Relaxed structures: C2/m CuAl(001) on Cmcm BaPd(010)

5 cells of CuAl(001) on 6 of BaPd(010), with [1-10] along [10-1]; the film is strained by +2.1% and −1.8% in the plane and +0.0% along its normal. The learned potential PET-MAD placed the film on the substrate, for up to three pairs of terminations. DFT then relaxed up to 6 Å on each side of the interface, with the rest of the substrate held and the rest of the film rigid, and the same atoms of each slab alone.

The strained slab of C2/m CuAl(001) alone (75 Al and 75 Cu atoms), relaxed in r2SCAN+rVV10:
150
Lattice="4.3947 4.611 0 -13.1841 13.8329 0 0 0 28.8" pbc="T T F"
Cu -1.515 3.82 6.755
Cu -3.786 4.929 6.802
Cu 2.366 5.851 6.801
Cu -3.273 7.509 6.755
Cu -5.544 8.617 6.801
Cu -5.031 11.198 6.756
Cu -7.302 12.306 6.802
Cu -12.941 13.965 6.755
Cu -6.789 14.887 6.755
Cu -9.06 15.995 6.801
Al -0.219 2.192 7.918
Al 0.487 4.844 7.875
Al -1.975 5.882 7.916
Al -1.271 8.533 7.875
Al -3.735 9.57 7.917
Al -9.181 11.3 7.876
Al -3.028 12.221 7.875
Al -11.645 12.338 7.917
Al -5.491 13.26 7.916
Al -10.939 14.989 7.875
Al 3.008 3.861 8.251
Al -4.902 6.627 8.251
Al 1.25 7.549 8.251
Al -6.661 10.316 8.251
Al -8.418 14.005 8.251
Cu 1.215 2.941 9.629
Cu -1.116 4.026 9.611
Cu -0.544 6.629 9.629
Cu -2.874 7.715 9.611
Cu -8.454 9.396 9.629
Cu -2.301 10.318 9.629
Cu -4.632 11.404 9.611
Cu -10.212 13.085 9.629
Cu -12.542 14.17 9.611
Cu -6.389 15.092 9.611
Al -0.859 1.844 10.884
Cu 3.137 3.946 10.892
Al 0.978 5.125 10.852
Al -2.617 5.532 10.883
Cu -4.774 6.712 10.891
Cu 1.379 7.635 10.891
Al -6.932 7.891 10.852
Al -0.78 8.814 10.852
Al -4.375 9.221 10.883
Cu -6.532 10.401 10.891
Al -8.69 11.58 10.852
Al -6.133 12.91 10.883
Cu -8.29 14.09 10.891
Al -10.448 15.269 10.852
Al -7.891 16.599 10.883
Cu 1.199 2.938 12.168
Cu -1.116 4.003 12.234
Cu -0.559 6.627 12.168
Cu -2.874 7.692 12.234
Cu -8.469 9.394 12.168
Cu -2.317 10.316 12.168
Cu -4.632 11.381 12.234
Cu -10.227 13.082 12.168
Cu -12.542 14.147 12.234
Cu -6.39 15.07 12.234
Al 3.185 3.982 13.483
Al -4.725 6.749 13.483
Al 1.427 7.671 13.483
Al -6.483 10.437 13.483
Al -8.241 14.126 13.483
Al 0.533 4.883 13.698
Al -1.225 8.572 13.698
Al -9.135 11.339 13.698
Al -2.983 12.261 13.698
Al -10.893 15.027 13.698
Al -0.359 2.097 13.909
Al -2.116 5.786 13.909
Al -3.874 9.475 13.909
Al -5.632 13.163 13.909
Al -7.39 16.852 13.909
Cu 1.63 3.139 15.223
Cu -3.966 4.84 15.159
Cu 2.186 5.762 15.159
Cu -0.128 6.828 15.223
Cu -5.724 8.529 15.159
Cu -8.039 9.595 15.223
Cu -1.886 10.517 15.223
Cu -7.482 12.218 15.159
Cu -9.797 13.283 15.223
Cu -9.24 15.907 15.159
Cu -0.309 2.132 16.502
Al -2.468 3.314 16.478
Al 3.684 4.236 16.478
Al 0.085 4.641 16.528
Cu -2.067 5.821 16.502
Al -4.226 7.002 16.478
Al -1.672 8.33 16.528
Cu -3.825 9.51 16.502
Al -5.984 10.691 16.478
Al -9.583 11.097 16.528
Al -3.43 12.019 16.528
Cu -5.583 13.199 16.502
Al -7.742 14.38 16.478
Al -11.341 14.785 16.528
Cu -7.341 16.887 16.502
Cu 1.602 3.131 17.815
Cu -4.006 4.805 17.782
Cu 2.147 5.727 17.782
Cu -0.156 6.82 17.815
Cu -5.764 8.494 17.782
Cu -8.067 9.586 17.815
Cu -1.914 10.508 17.815
Cu -7.522 12.182 17.782
Cu -9.825 13.275 17.815
Cu -9.28 15.871 17.782
Al -0.256 2.135 19.031
Al -2.014 5.824 19.031
Al -3.772 9.513 19.031
Al -11.682 12.28 19.031
Al -5.53 13.202 19.031
Al -2.884 3.078 19.278
Al 3.268 4 19.278
Al -4.642 6.767 19.278
Al -6.4 10.456 19.278
Al -8.158 14.144 19.278
Al 0.599 4.911 19.516
Al -7.311 7.678 19.516
Al -1.159 8.6 19.516
Al -9.069 11.367 19.516
Al -10.827 15.055 19.516
Cu -1.261 3.919 20.822
Cu -3.019 7.608 20.822
Cu -4.777 11.296 20.822
Cu -12.687 14.063 20.822
Cu -6.534 14.985 20.822
Cu -3.503 5.043 20.863
Cu 2.65 5.965 20.863
Cu -5.261 8.732 20.863
Cu -7.019 12.421 20.863
Cu -8.776 16.109 20.863
Al 0.366 2.466 21.864
Al -1.392 6.155 21.864
Al -3.15 9.844 21.864
Al -11.06 12.611 21.864
Al -4.907 13.533 21.864
Al 2.824 3.736 22.021
Cu 0.707 4.937 22.002
Al -5.086 6.502 22.021
Al 1.066 7.425 22.021
Cu -7.204 7.704 22.002
Cu -1.051 8.626 22.002
Al -6.844 10.191 22.021
Cu -8.962 11.392 22.002
Al -8.602 13.88 22.021
Cu -10.72 15.081 22.002

The interface (75 Al, 24 Ba, 75 Cu and 24 Pd atoms), relaxed in r2SCAN+rVV10:
198
Lattice="4.3947 4.611 0 -13.1841 13.8329 0 0 0 40.32" pbc="T T F"
Ba -2.197 5.771 6.811
Ba 2.198 5.771 6.811
Ba -6.592 10.382 6.811
Ba -2.197 10.382 6.811
Ba -10.986 14.993 6.811
Ba -6.592 14.993 6.811
Pd -0.003 3.467 7.791
Pd -4.398 8.078 7.791
Pd -0.003 8.078 7.791
Pd -8.793 12.689 7.791
Pd -4.398 12.689 7.791
Pd -8.793 17.3 7.791
Pd 0.003 1.16 9.291
Pd -4.391 5.771 9.291
Pd 0.003 5.771 9.291
Pd -8.786 10.382 9.291
Pd -4.392 10.382 9.291
Pd -8.786 14.993 9.291
Ba -2.2 3.462 10.13
Ba 2.195 3.462 10.13
Ba -6.594 8.073 10.13
Ba -2.2 8.073 10.13
Ba -10.989 12.684 10.13
Ba -6.594 12.684 10.13
Ba -4.362 5.873 12.593
Ba -8.752 10.25 12.662
Ba -4.426 10.304 12.75
Ba 0.007 1.132 12.781
Ba 0.177 5.803 12.763
Ba -8.94 15.035 12.849
Pd -2.137 3.719 13.291
Pd -6.644 12.769 13.28
Pd -11.075 12.524 13.429
Pd -2.094 8.169 13.472
Pd -6.576 8.258 13.916
Pd 2.161 3.526 13.957
Pd -1.542 5.927 15.284
Pd -2.195 10.451 15.322
Pd -6.797 14.742 15.317
Ba -8.876 12.29 15.611
Pd 1.283 5.462 15.834
Ba 0.252 8.566 15.778
Ba -4.754 12.254 15.83
Ba -0.636 2.969 15.936
Ba -4.018 7.812 15.943
Pd -10.862 15.387 15.861
Ba -8.408 17.499 16.199
Pd -6.731 9.688 16.369
Al -0.482 5.929 17.693
Al -2.2 9.964 17.838
Al -7.014 14.235 17.838
Al 1.595 2.33 18.122
Cu 1.946 4.879 18.219
Cu -9.401 15.096 18.185
Cu -6.02 7.818 18.316
Cu -7.555 11.561 18.287
Al -8.011 9.121 18.478
Al -5.501 10.287 18.482
Al -9.552 12.789 18.732
Cu -0.161 8.492 18.827
Al 1.856 7.215 18.897
Cu -2.176 7.396 18.856
Al -4.351 6.26 19.072
Cu -0.02 3.933 19.343
Al -9.499 17.373 19.258
Cu -2.241 4.995 19.407
Cu -0.46 1.409 19.467
Cu -3.996 8.802 19.549
Cu -3.467 11.402 19.532
Cu -5.723 12.608 19.459
Cu -11.435 14.053 19.518
Cu -7.459 16.113 19.497
Cu -9.585 10.512 19.552
Al -0.473 6.263 20.582
Al -2.04 9.591 20.71
Al -9.308 15.026 20.744
Al 2.04 5.115 20.805
Al -5.863 7.932 20.839
Al -7.558 11.522 20.801
Al 1.291 2.358 20.903
Al -3.808 4.261 21.096
Al -4.12 13.331 21.11
Al -10.352 12.375 21.182
Al -6.742 14.242 21.238
Al -1.321 3.194 21.333
Al -3.098 7.043 21.316
Al -4.91 10.546 21.308
Al -12.857 13.617 21.469
Cu 2.888 3.164 22.488
Cu -5.048 5.955 22.496
Cu 1.076 6.801 22.501
Cu -6.802 9.639 22.534
Cu -2.952 11.607 22.542
Cu -8.558 13.29 22.535
Cu 0.574 4.258 22.555
Cu -1.176 7.953 22.556
Cu -9.111 10.704 22.579
Cu -10.825 14.46 22.595
Al -3.521 4.426 23.828
Al 2.632 5.348 23.828
Al -5.279 8.115 23.828
Al -7.037 11.804 23.828
Al -8.794 15.492 23.828
Al 0.791 2.065 23.879
Cu -1.362 3.245 23.853
Al -0.967 5.754 23.879
Cu -3.119 6.934 23.853
Al -2.725 9.442 23.879
Cu -4.877 10.622 23.853
Al -10.635 12.209 23.879
Al -4.483 13.131 23.879
Cu -6.635 14.311 23.853
Cu -8.393 18 23.853
Cu 2.85 3.163 25.13
Cu -5.061 5.93 25.13
Cu 1.092 6.852 25.13
Cu -6.819 9.619 25.13
Cu -8.577 13.308 25.13
Cu 0.535 4.228 25.195
Cu -1.223 7.917 25.195
Cu -9.134 10.684 25.195
Cu -2.981 11.606 25.195
Cu -10.892 14.373 25.195
Al -1.317 3.285 26.445
Al -3.075 6.974 26.445
Al -4.832 10.662 26.445
Al -12.743 13.429 26.445
Al -6.59 14.351 26.445
Al -3.969 4.186 26.66
Al 2.184 5.108 26.66
Al -5.727 7.875 26.66
Al -7.484 11.564 26.66
Al -9.242 15.253 26.66
Al 1.292 2.322 26.871
Al -0.466 6.011 26.871
Al -2.224 9.7 26.871
Al -10.134 12.466 26.871
Al -3.981 13.388 26.871
Cu -0.558 1.377 28.121
Cu -2.315 5.065 28.121
Cu -4.073 8.754 28.121
Cu -5.831 12.443 28.121
Cu -7.589 16.132 28.121
Cu -4.63 6.131 28.184
Cu 1.522 7.053 28.184
Cu -6.388 9.82 28.184
Cu -8.146 13.508 28.184
Cu -9.904 17.197 28.184
Cu 1.348 2.354 29.448
Al -0.798 3.544 29.44
Cu -0.41 6.043 29.448
Al -2.556 7.233 29.44
Cu -8.32 8.81 29.448
Cu -2.168 9.732 29.448
Al -4.314 10.922 29.44
Cu -10.078 12.499 29.448
Al -12.225 13.688 29.44
Al -6.072 14.611 29.44
Al 1.734 4.858 29.491
Al -6.176 7.624 29.491
Al -0.023 8.547 29.491
Al -7.934 11.313 29.491
Al -9.692 15.002 29.491
Cu -0.567 1.351 30.715
Cu -2.325 5.04 30.715
Cu -4.633 6.129 30.707
Cu 1.52 7.051 30.707
Cu -4.083 8.729 30.715
Cu -6.39 9.818 30.707
Cu -5.841 12.418 30.715
Cu -8.148 13.506 30.707
Cu -7.599 16.107 30.715
Cu -9.906 17.195 30.707
Al 1.458 2.422 32.042
Al -0.3 6.111 32.042
Al -8.211 8.877 32.042
Al -2.058 9.8 32.042
Al -9.969 12.566 32.042
Al -1.415 3.207 32.389
Al -3.911 4.222 32.441
Al 2.241 5.145 32.441
Al -3.172 6.896 32.389
Al -5.669 7.911 32.441
Al -4.93 10.585 32.389
Al -7.427 11.6 32.441
Al -6.688 14.274 32.389
Al -9.185 15.289 32.441
Al -8.446 17.962 32.389
Cu 0.386 4.141 33.524
Cu -1.372 7.83 33.524
Cu -9.283 10.596 33.524
Cu -3.13 11.518 33.524
Cu -11.041 14.285 33.524
Cu -0.164 1.555 33.574
Cu -1.922 5.243 33.574
Cu -3.68 8.932 33.574
Cu -5.438 12.621 33.574
Cu -7.196 16.31 33.574

The strained slab of C2/m CuAl(001) alone (75 Al and 75 Cu atoms), relaxed in r2SCAN+rVV10:
150
Lattice="4.3947 4.611 0 -13.1841 13.8329 0 0 0 28.8" pbc="T T F"
Al 1.675 2.546 6.776
Cu 2.033 5.031 6.785
Al -0.082 6.235 6.777
Cu -5.878 7.797 6.785
Cu 0.275 8.72 6.785
Al -7.993 9.001 6.776
Al -1.841 9.923 6.777
Cu -7.636 11.486 6.785
Al -9.751 12.691 6.777
Cu -9.393 15.175 6.785
Al -2.025 2.887 6.941
Al -3.783 6.576 6.941
Al -5.541 10.264 6.941
Al -7.298 13.953 6.941
Al -9.056 17.642 6.941
Cu 0.1 4.012 7.909
Cu -1.657 7.701 7.91
Cu -9.568 10.467 7.908
Cu -3.415 11.39 7.911
Cu -11.326 14.157 7.91
Cu -0.402 1.435 7.961
Cu -2.159 5.124 7.96
Cu -3.917 8.812 7.96
Cu -5.675 12.501 7.96
Cu -7.433 16.19 7.96
Al 2.138 5.078 9.274
Al -5.771 7.844 9.274
Al 0.381 8.766 9.274
Al -7.53 11.533 9.273
Al -9.287 15.221 9.274
Al 1.233 2.296 9.497
Al -0.525 5.984 9.498
Al -2.283 9.673 9.498
Al -10.194 12.439 9.498
Al -4.041 13.362 9.497
Al -1.405 3.224 9.743
Al -3.163 6.913 9.743
Al -4.921 10.602 9.743
Al -6.678 14.291 9.743
Al -8.437 17.98 9.743
Cu 2.896 3.166 10.977
Cu 0.583 4.258 11.011
Cu -5.014 5.932 10.977
Cu 1.139 6.854 10.977
Cu -1.175 7.947 11.011
Cu -6.772 9.621 10.977
Cu -9.084 10.713 11.011
Cu -2.933 11.635 11.01
Cu -8.53 13.31 10.976
Cu -10.843 14.402 11.01
Al 0.808 2.058 12.325
Cu -1.345 3.239 12.298
Al -3.504 4.42 12.274
Al 2.649 5.342 12.274
Al -0.95 5.747 12.325
Cu -3.103 6.927 12.298
Al -5.262 8.108 12.274
Al -2.708 9.436 12.325
Cu -4.861 10.616 12.298
Al -7.02 11.797 12.274
Al -10.618 12.203 12.325
Al -4.466 13.125 12.325
Cu -6.618 14.305 12.298
Al -8.778 15.486 12.274
Cu -8.376 17.994 12.298
Cu 2.866 3.157 13.576
Cu 0.551 4.222 13.641
Cu -5.044 5.924 13.576
Cu 1.109 6.846 13.576
Cu -1.206 7.911 13.641
Cu -6.802 9.612 13.576
Cu -9.117 10.677 13.641
Cu -2.964 11.6 13.641
Cu -8.56 13.301 13.576
Cu -10.875 14.366 13.641
Al -1.3 3.279 14.891
Al -3.058 6.967 14.891
Al -4.816 10.656 14.891
Al -12.726 13.423 14.891
Al -6.573 14.345 14.891
Al -3.952 4.18 15.105
Al 2.201 5.102 15.105
Al -5.71 7.869 15.105
Al -7.468 11.557 15.105
Al -9.226 15.246 15.105
Al 1.309 2.316 15.317
Al -0.449 6.005 15.317
Al -8.359 8.771 15.317
Al -2.207 9.693 15.317
Al -10.117 12.46 15.317
Cu -0.541 1.37 16.567
Cu -2.299 5.059 16.567
Cu -4.613 6.125 16.63
Cu 1.539 7.047 16.63
Cu -4.057 8.748 16.567
Cu -6.371 9.813 16.63
Cu -5.814 12.437 16.567
Cu -8.129 13.502 16.63
Cu -7.572 16.125 16.567
Cu -9.887 17.191 16.63
Cu 1.365 2.348 17.894
Al -0.782 3.538 17.885
Al 1.751 4.851 17.937
Cu -0.393 6.037 17.894
Al -2.54 7.227 17.885
Al -6.159 7.618 17.937
Al -0.007 8.54 17.937
Cu -8.303 8.804 17.894
Cu -2.151 9.726 17.894
Al -4.297 10.915 17.885
Al -7.917 11.307 17.937
Cu -10.061 12.492 17.894
Al -12.208 13.682 17.885
Al -6.055 14.604 17.885
Al -9.675 14.996 17.937
Cu -0.55 1.345 19.161
Cu -2.308 5.034 19.161
Cu -4.616 6.122 19.153
Cu 1.537 7.045 19.153
Cu -4.066 8.723 19.161
Cu -6.374 9.811 19.153
Cu -5.824 12.411 19.161
Cu -8.132 13.5 19.153
Cu -7.582 16.1 19.161
Cu -9.889 17.189 19.153
Al 1.474 2.416 20.488
Al -0.283 6.104 20.488
Al -8.194 8.871 20.488
Al -2.041 9.793 20.488
Al -9.952 12.56 20.488
Al -1.398 3.201 20.835
Al -3.156 6.89 20.835
Al -4.914 10.579 20.835
Al -6.672 14.267 20.835
Al -8.429 17.956 20.835
Al -3.894 4.216 20.886
Al 2.258 5.138 20.886
Al -5.652 7.905 20.886
Al -7.41 11.594 20.886
Al -9.168 15.282 20.886
Cu -0.147 1.548 22.019
Cu 0.402 4.135 21.969
Cu -1.905 5.237 22.019
Cu -1.356 7.823 21.969
Cu -3.663 8.926 22.019
Cu -9.266 10.59 21.969
Cu -3.113 11.512 21.969
Cu -5.421 12.615 22.019
Cu -11.024 14.279 21.969
Cu -7.179 16.303 22.019

The interface (75 Al, 24 Ba, 75 Cu and 24 Pd atoms), relaxed in r2SCAN+rVV10:
198
Lattice="4.3947 4.611 0 -13.1841 13.8329 0 0 0 40.32" pbc="T T F"
Ba -2.197 5.771 6.901
Ba 2.198 5.771 6.901
Ba -6.592 10.382 6.901
Ba -2.197 10.382 6.901
Ba -10.986 14.993 6.901
Ba -6.592 14.993 6.901
Pd -0.003 3.467 7.881
Pd -4.398 8.078 7.881
Pd -0.003 8.078 7.881
Pd -8.793 12.689 7.881
Pd -4.398 12.689 7.881
Pd -8.793 17.3 7.881
Pd 0.003 1.16 9.382
Pd -4.391 5.771 9.382
Pd 0.003 5.771 9.382
Pd -8.786 10.382 9.382
Pd -4.392 10.382 9.382
Pd -8.786 14.993 9.382
Ba -2.2 3.462 10.22
Ba 2.195 3.462 10.22
Ba -6.594 8.073 10.22
Ba -2.2 8.073 10.22
Ba -10.989 12.684 10.22
Ba -6.594 12.684 10.22
Ba -8.671 14.803 12.622
Ba -0.203 1.319 12.667
Ba -4.416 10.546 12.749
Ba -0.096 5.769 12.914
Ba -8.733 10.337 12.905
Ba -4.251 5.696 12.97
Pd -2.174 8.217 13.414
Pd -11.003 12.408 13.418
Pd -6.589 8.186 13.505
Pd 2.108 3.749 13.561
Pd -6.616 12.573 13.814
Pd -2.198 3.553 14.104
Pd -11.011 14.965 14.344
Pd -2.117 10.523 15.021
Pd -6.804 14.772 15.363
Pd 2.172 5.861 15.54
Ba -8.801 17.236 15.629
Ba -4.376 8.421 15.727
Pd -6.578 10.803 15.87
Ba -9.354 12.732 16.119
Ba 0.427 3.085 16.241
Ba -0.59 7.426 16.18
Ba -4.196 12.964 16.271
Pd -2.582 5.059 16.381
Cu -7.017 14.355 17.986
Cu -1.924 3.162 18.143
Cu 2.168 5.343 18.101
Cu -3.596 6.854 18.22
Cu -5.379 10.527 18.184
Cu -7.398 11.758 18.213
Cu -9.196 15.483 18.28
Cu -3.959 4.448 18.401
Cu -5.764 8.073 18.36
Cu -8.903 18.014 18.402
Al -1.852 5.478 19.16
Al -3.705 9.128 19.313
Al -1.264 10.452 19.345
Al -7.18 16.547 19.281
Al -0.214 1.786 19.41
Al 2.322 3.088 19.364
Cu 0.196 4.255 19.436
Cu -1.575 7.95 19.443
Cu -9.462 10.76 19.363
Cu -3.389 11.644 19.433
Al -5.511 12.868 19.4
Al -9 13.28 19.422
Cu -11.219 14.419 19.37
Al 0.584 6.754 19.46
Al -7.375 9.534 19.466
Cu -1.745 3.298 20.694
Cu 2.124 5.263 20.733
Cu -3.48 6.927 20.726
Cu -5.26 10.621 20.723
Cu -6.999 14.379 20.686
Cu -4.079 4.37 20.809
Cu -5.831 8.016 20.817
Cu -7.563 11.729 20.76
Cu -9.333 15.441 20.783
Cu -8.717 18.031 20.832
Al 0.266 4.309 21.993
Al -1.506 7.99 22.01
Al -9.405 10.749 21.974
Al -3.276 11.677 22.007
Al -11.156 14.461 21.998
Al -0.639 1.558 22.217
Al -2.361 5.229 22.187
Al -4.126 8.908 22.192
Al -5.905 12.61 22.207
Al -7.637 16.283 22.208
Al 2.848 3.354 22.437
Al -5.06 6.13 22.438
Al 1.098 7.058 22.424
Al -8.57 13.507 22.412
Al -6.809 9.815 22.453
Cu 1.017 2.412 23.685
Cu -1.298 3.477 23.748
Cu -0.741 6.1 23.685
Cu -3.055 7.166 23.748
Cu -2.499 9.789 23.685
Cu -4.813 10.855 23.748
Cu -10.409 12.556 23.685
Cu -4.257 13.478 23.685
Cu -12.724 13.621 23.748
Cu -6.571 14.543 23.748
Cu 2.916 3.392 25.027
Al 0.757 4.574 25.003
Cu -4.994 6.159 25.027
Cu 1.159 7.081 25.027
Al -1.001 8.262 25.003
Cu -6.752 9.848 25.027
Al -8.911 11.029 25.003
Al -2.759 11.951 25.003
Cu -8.51 13.537 25.027
Al -10.669 14.718 25.003
Al -1.084 1.29 25.053
Al -2.842 4.979 25.053
Al -4.6 8.668 25.053
Al -6.357 12.357 25.053
Al -8.115 16.045 25.053
Cu 0.975 2.389 26.304
Cu -0.783 6.077 26.304
Cu -2.541 9.766 26.304
Cu -10.451 12.533 26.304
Cu -4.299 13.455 26.304
Cu -1.34 3.454 26.37
Cu -3.098 7.143 26.37
Cu -4.856 10.831 26.37
Cu -12.766 13.598 26.37
Cu -6.614 14.52 26.37
Al 2.961 3.432 27.619
Al -4.949 6.199 27.619
Al 1.203 7.121 27.619
Al -6.707 9.888 27.619
Al -8.465 13.577 27.619
Al 0.309 4.334 27.834
Al -1.449 8.023 27.834
Al -9.359 10.789 27.834
Al -3.207 11.711 27.834
Al -11.117 14.478 27.834
Al -0.582 1.548 28.045
Al -2.34 5.236 28.045
Al -4.098 8.925 28.045
Al -5.856 12.614 28.045
Al -7.614 16.303 28.045
Cu 1.414 2.595 29.314
Cu 1.963 5.2 29.296
Cu -0.343 6.284 29.314
Cu -5.947 7.966 29.296
Cu 0.205 8.888 29.296
Cu -8.254 9.051 29.314
Cu -2.101 9.973 29.314
Cu -7.705 11.655 29.296
Cu -10.012 12.74 29.314
Cu -9.463 15.344 29.296
Cu -0.51 1.585 30.577
Al 3.481 3.69 30.606
Al -0.116 4.087 30.641
Cu -2.267 5.274 30.577
Al -4.429 6.457 30.606
Al 1.723 7.379 30.606
Al -1.874 7.776 30.641
Cu -4.025 8.963 30.577
Al -6.187 10.145 30.606
Al -9.784 10.543 30.641
Al -3.632 11.465 30.641
Cu -5.783 12.652 30.577
Al -7.945 13.834 30.606
Al -11.542 14.232 30.641
Cu -7.541 16.34 30.577
Cu 1.948 5.191 31.916
Cu -5.962 7.958 31.916
Cu 0.191 8.88 31.916
Cu -7.72 11.647 31.916
Cu -9.478 15.335 31.916
Cu 1.409 2.577 31.954
Cu -0.349 6.266 31.954
Cu -8.259 9.032 31.954
Cu -2.107 9.954 31.954
Cu -10.017 12.721 31.954
Al -0.522 1.57 33.16
Al -2.28 5.259 33.16
Al -4.038 8.948 33.16
Al -5.796 12.636 33.16
Al -7.553 16.325 33.16
Al 3.117 3.507 33.496
Al 0.251 4.263 33.505
Al -4.794 6.274 33.496
Al 1.359 7.196 33.496
Al -1.507 7.951 33.505
Al -6.552 9.962 33.496
Al -9.417 10.718 33.505
Al -3.264 11.64 33.505
Al -8.309 13.651 33.496
Al -11.175 14.407 33.505

The strained slab of C2/m CuAl(001) alone (75 Al and 75 Cu atoms), relaxed in r2SCAN+rVV10:
150
Lattice="4.3947 4.611 0 -13.1841 13.8329 0 0 0 28.8" pbc="T T F"
Cu -1.836 3.221 6.747
Cu -3.594 6.909 6.747
Cu -5.351 10.598 6.747
Cu -7.109 14.287 6.747
Cu -8.867 17.976 6.747
Cu -3.925 4.443 6.765
Cu 2.228 5.365 6.765
Cu -5.683 8.132 6.765
Cu -7.441 11.821 6.765
Cu -9.199 15.509 6.765
Al -0.166 1.794 7.795
Al 2.342 3.114 7.836
Al -1.924 5.482 7.794
Al -5.568 5.881 7.836
Al 0.584 6.803 7.836
Al -3.682 9.171 7.794
Al -7.326 9.57 7.836
Al -5.44 12.86 7.794
Al -9.084 13.258 7.836
Al -7.198 16.549 7.794
Cu 0.199 4.293 7.965
Cu -1.559 7.982 7.965
Cu -9.47 10.749 7.965
Cu -3.317 11.671 7.965
Cu -11.228 14.437 7.965
Cu -1.699 3.286 9.267
Cu -4.053 4.368 9.283
Cu 2.099 5.29 9.283
Cu -3.457 6.975 9.267
Cu -5.811 8.056 9.282
Cu -5.215 10.664 9.267
Cu -7.569 11.745 9.283
Cu -6.973 14.353 9.267
Cu -9.327 15.434 9.283
Cu -8.731 18.041 9.267
Al 0.277 4.325 10.528
Al -1.481 8.014 10.528
Al -9.391 10.78 10.528
Al -3.238 11.703 10.528
Al -11.149 14.469 10.528
Al -0.601 1.553 10.69
Al -2.359 5.242 10.69
Al -4.117 8.931 10.69
Al -5.874 12.619 10.69
Al -7.632 16.308 10.69
Al 2.855 3.368 10.911
Al -5.056 6.135 10.911
Al 1.097 7.057 10.911
Al -6.814 9.823 10.911
Al -8.572 13.512 10.911
Cu 1.026 2.421 12.185
Cu -1.288 3.487 12.248
Cu -0.732 6.11 12.185
Cu -3.046 7.176 12.248
Cu -2.49 9.799 12.185
Cu -4.804 10.865 12.248
Cu -10.4 12.566 12.185
Cu -4.247 13.488 12.185
Cu -12.715 13.631 12.248
Cu -6.562 14.553 12.248
Cu 2.925 3.402 13.527
Al 0.766 4.583 13.503
Cu -4.985 6.169 13.527
Cu 1.168 7.091 13.527
Al -0.992 8.272 13.503
Cu -6.743 9.858 13.527
Al -8.902 11.039 13.503
Al -2.75 11.961 13.503
Cu -8.501 13.547 13.527
Al -10.66 14.728 13.503
Al -1.075 1.3 13.553
Al -2.833 4.989 13.553
Al -4.59 8.678 13.553
Al -6.348 12.366 13.553
Al -8.106 16.055 13.553
Cu 0.984 2.399 14.804
Cu -0.774 6.087 14.804
Cu -2.532 9.776 14.804
Cu -10.442 12.543 14.804
Cu -4.29 13.465 14.804
Cu -1.331 3.464 14.87
Cu -3.089 7.152 14.87
Cu -4.847 10.841 14.87
Cu -12.757 13.608 14.87
Cu -6.605 14.53 14.87
Al 2.97 3.442 16.119
Al -4.94 6.209 16.119
Al 1.213 7.131 16.119
Al -6.698 9.898 16.119
Al -8.456 13.586 16.119
Al 0.318 4.344 16.334
Al -1.44 8.033 16.334
Al -9.35 10.799 16.334
Al -3.197 11.721 16.334
Al -11.108 14.488 16.334
Al -0.573 1.557 16.545
Al -2.331 5.246 16.545
Al -4.089 8.935 16.545
Al -5.847 12.624 16.545
Al -7.605 16.312 16.545
Cu 1.423 2.605 17.814
Cu 1.972 5.21 17.796
Cu -0.334 6.294 17.814
Cu -5.938 7.976 17.796
Cu 0.214 8.898 17.796
Cu -8.245 9.061 17.814
Cu -2.092 9.983 17.814
Cu -7.696 11.665 17.796
Cu -10.003 12.75 17.814
Cu -9.454 15.354 17.796
Cu -0.5 1.595 19.077
Al 3.49 3.7 19.106
Al -0.107 4.097 19.141
Cu -2.258 5.284 19.077
Al -4.42 6.466 19.106
Al 1.732 7.389 19.106
Al -1.865 7.786 19.141
Cu -4.016 8.973 19.077
Al -6.178 10.155 19.106
Al -9.775 10.553 19.141
Al -3.622 11.475 19.141
Cu -5.774 12.662 19.077
Al -7.936 13.844 19.106
Al -11.533 14.241 19.141
Cu -7.532 16.35 19.077
Cu 1.958 5.201 20.416
Cu -5.953 7.968 20.416
Cu 0.2 8.89 20.416
Cu -7.711 11.657 20.416
Cu -9.469 15.345 20.416
Cu 1.418 2.587 20.454
Cu -0.34 6.276 20.454
Cu -8.25 9.042 20.454
Cu -2.097 9.964 20.454
Cu -10.008 12.731 20.454
Al -0.513 1.58 21.66
Al -2.271 5.269 21.66
Al -4.029 8.958 21.66
Al -5.787 12.646 21.66
Al -7.544 16.335 21.66
Al 3.126 3.517 21.996
Al 0.26 4.273 22.005
Al -4.785 6.283 21.996
Al 1.368 7.206 21.996
Al -1.498 7.961 22.005
Al -6.542 9.972 21.996
Al -9.408 10.728 22.005
Al -3.255 11.65 22.005
Al -8.3 13.661 21.996
Al -11.166 14.417 22.005
